Relaxed structures: Ba2SrReO6

Films of Ba2SrReO6 with (010) faces were cut to different thicknesses. Each has the bulk's composition, and bare surfaces. Indices refer to the conventional cell of the ordered crystal (C2/m). The in-plane lattice was held at the bulk's, and all atoms relaxed.

Ba2SrReO6 (C2/m), relaxed in PBEsol:
{"group": "C2/m", "cell": {"a": 10.32, "b": 5.964, "c": 6.083, "beta": 124.9}, "sites": [["Ba", "4i", 0.2466, 0, 0.7393], ["O", "4i", 0.2193, 0.5, 0.7883], ["O", "8j", 0.0388, 0.2735, 0.3205], ["Re", "2d", 0, 0.5, 0.5], ["Sr", "2a", 0, 0, 0]]}

The (010) surface of Ba2SrReO6 (C2/m), 6.0 Å film, relaxed in r2SCAN:
20
Lattice="8.527 0.0302 0 -0.1077 6.1146 0 0 0 18.683" pbc="T T F"
O 8.353 1.623 6.953
O 0.067 4.522 6.953
Sr 4.21 3.072 7.544
O 1.888 2.861 7.995
Re -0.054 3.057 7.981
O 6.531 3.284 7.995
Ba 1.892 0.058 8.128
Ba 6.527 6.087 8.128
O 4.357 1.332 9.105
O 4.062 4.812 9.105
O 8.379 1.77 9.578
O 0.04 4.375 9.578
Ba 2.317 3.014 10.555
Ba 6.102 3.131 10.555
Re 4.263 0.015 10.702
O 2.321 0.211 10.688
O 6.098 5.934 10.688
Sr 0 0 11.139
O 4.384 1.48 11.73
O 4.035 4.665 11.73

The (010) surface of Ba2SrReO6 (C2/m), 6.0 Å film, relaxed in PBEsol:
20
Lattice="8.4658 -0.0001 0 -0.1285 6.0816 0 0 0 18.683" pbc="T T F"
O 8.253 1.575 6.971
O 0.084 4.506 6.971
Sr 4.169 3.041 7.55
O 1.871 2.801 8.007
Re -0.064 3.041 8.006
O 6.466 3.28 8.007
Ba 1.87 0.062 8.145
Ba 6.467 6.019 8.145
O 4.342 1.309 9.088
O 3.995 4.773 9.088
O 8.292 1.732 9.595
O 0.045 4.35 9.595
Ba 2.299 2.978 10.538
Ba 6.039 3.103 10.538
Re 4.233 0 10.677
O 2.297 0.239 10.676
O 6.04 5.842 10.676
Sr 0 0 11.133
O 4.381 1.465 11.712
O 3.956 4.616 11.712

The (010) surface of Ba2SrReO6 (C2/m), 8.9 Å film, relaxed in r2SCAN:
30
Lattice="8.527 0.0302 0 -0.1077 6.1146 0 0 0 21.6648" pbc="T T F"
O 8.265 1.657 6.664
O 0.155 4.488 6.664
Re -0.054 3.057 7.72
Sr 4.21 3.072 7.843
O 1.846 2.763 7.874
O 6.574 3.382 7.874
Ba 1.885 0.053 8.017
Ba 6.534 6.091 8.017
O 8.307 1.762 9.237
O 0.112 4.383 9.237
O 4.501 1.347 9.394
O 3.918 4.798 9.394
Sr 0 0 10.832
Re 4.263 0.015 10.832
O 2.391 0.339 10.832
Ba 6.444 3.03 10.832
Ba 1.975 3.115 10.832
O 6.028 5.806 10.832
O 4.501 1.347 12.271
O 3.918 4.798 12.271
O 8.307 1.762 12.428
O 0.112 4.383 12.428
Ba 1.885 0.053 13.648
Ba 6.534 6.091 13.648
O 1.846 2.763 13.791
Sr 4.21 3.072 13.822
O 6.574 3.382 13.791
Re -0.054 3.057 13.945
O 8.265 1.657 15.001
O 0.155 4.488 15.001

The (010) surface of Ba2SrReO6 (C2/m), 8.9 Å film, relaxed in PBEsol:
30
Lattice="8.4658 -0.0001 0 -0.1285 6.0816 0 0 0 21.6648" pbc="T T F"
O 8.157 1.611 6.686
O 0.18 4.471 6.686
Re -0.064 3.041 7.745
O 1.828 2.706 7.902
Sr 4.169 3.041 7.874
O 6.51 3.375 7.902
Ba 1.867 0.046 8.05
Ba 6.471 6.036 8.05
O 8.218 1.723 9.257
O 0.119 4.358 9.257
O 4.503 1.326 9.41
O 3.834 4.756 9.41
Sr 0 0 10.832
Re 4.233 0 10.832
O 2.358 0.373 10.832
Ba 6.403 2.986 10.832
Ba 1.935 3.095 10.832
O 5.979 5.709 10.832
O 4.503 1.326 12.255
O 3.834 4.756 12.255
O 8.218 1.723 12.408
O 0.119 4.358 12.408
Ba 1.867 0.046 13.615
Ba 6.471 6.036 13.615
O 1.828 2.706 13.763
Sr 4.169 3.041 13.791
O 6.51 3.375 13.763
Re -0.064 3.041 13.92
O 8.157 1.611 14.979
O 0.18 4.471 14.979

The (010) surface of Ba2SrReO6 (C2/m), 11.9 Å film, relaxed in r2SCAN:
40
Lattice="8.527 0.0302 0 -0.1077 6.1146 0 0 0 24.6467" pbc="T T F"
O 8.306 1.653 6.734
O 0.114 4.491 6.734
Sr 4.21 3.072 7.665
Re -0.054 3.057 7.797
O 1.855 2.802 7.926
O 6.564 3.343 7.926
Ba 1.851 0.067 8.027
Ba 6.568 6.078 8.027
O 4.496 1.353 9.238
O 3.923 4.792 9.238
O 8.33 1.761 9.327
O 0.089 4.384 9.327
Re 4.263 0.015 10.644
O 2.38 0.345 10.657
Ba 6.412 3.039 10.724
Ba 2.007 3.106 10.724
O 6.04 5.8 10.657
Sr 0 0 11.028
O 4.507 1.356 11.992
O 3.913 4.789 11.992
O 8.23 1.747 12.655
O 0.189 4.398 12.655
Sr 4.21 3.072 13.618
Ba 6.324 0.063 13.923
Ba 2.095 6.082 13.923
O 1.83 2.728 13.99
Re -0.054 3.057 14.003
O 6.589 3.417 13.99
O 4.406 1.342 15.319
O 4.013 4.803 15.319
O 8.24 1.75 15.409
O 0.179 4.395 15.409
Ba 2.359 3.006 16.62
Ba 6.061 3.139 16.62
O 2.355 0.271 16.721
O 6.065 5.874 16.721
Re 4.263 0.015 16.849
Sr 0 0 16.982
O 4.431 1.449 17.912
O 3.988 4.696 17.912

The (010) surface of Ba2SrReO6 (C2/m), 11.9 Å film, relaxed in PBEsol:
40
Lattice="8.4658 -0.0001 0 -0.1285 6.0816 0 0 0 24.6467" pbc="T T F"
O 8.202 1.608 6.767
O 0.136 4.473 6.767
Sr 4.169 3.041 7.713
Re -0.064 3.041 7.836
O 1.837 2.745 7.969
O 6.501 3.337 7.969
Ba 1.829 0.067 8.077
Ba 6.508 6.015 8.077
O 4.505 1.327 9.246
O 3.832 4.755 9.246
O 8.242 1.717 9.361
O 0.095 4.364 9.361
Re 4.233 0 10.654
O 2.353 0.386 10.668
Ba 6.366 2.987 10.734
Ba 1.971 3.094 10.734
O 5.984 5.696 10.668
Sr 0 0 11.051
O 4.515 1.332 11.996
O 3.822 4.75 11.996
O 8.119 1.709 12.651
O 0.218 4.373 12.651
Sr 4.169 3.041 13.595
Ba 6.268 0.053 13.912
Ba 2.069 6.028 13.912
O 1.815 2.655 13.979
Re -0.064 3.041 13.993
O 6.522 3.426 13.979
O 4.392 1.323 15.286
O 3.945 4.758 15.286
O 8.129 1.714 15.401
O 0.208 4.368 15.401
Ba 2.339 2.974 16.57
Ba 5.998 3.107 16.57
O 2.332 0.296 16.678
O 6.005 5.786 16.678
Re 4.233 0 16.81
Sr 0 0 16.934
O 4.433 1.432 17.88
O 3.904 4.649 17.88
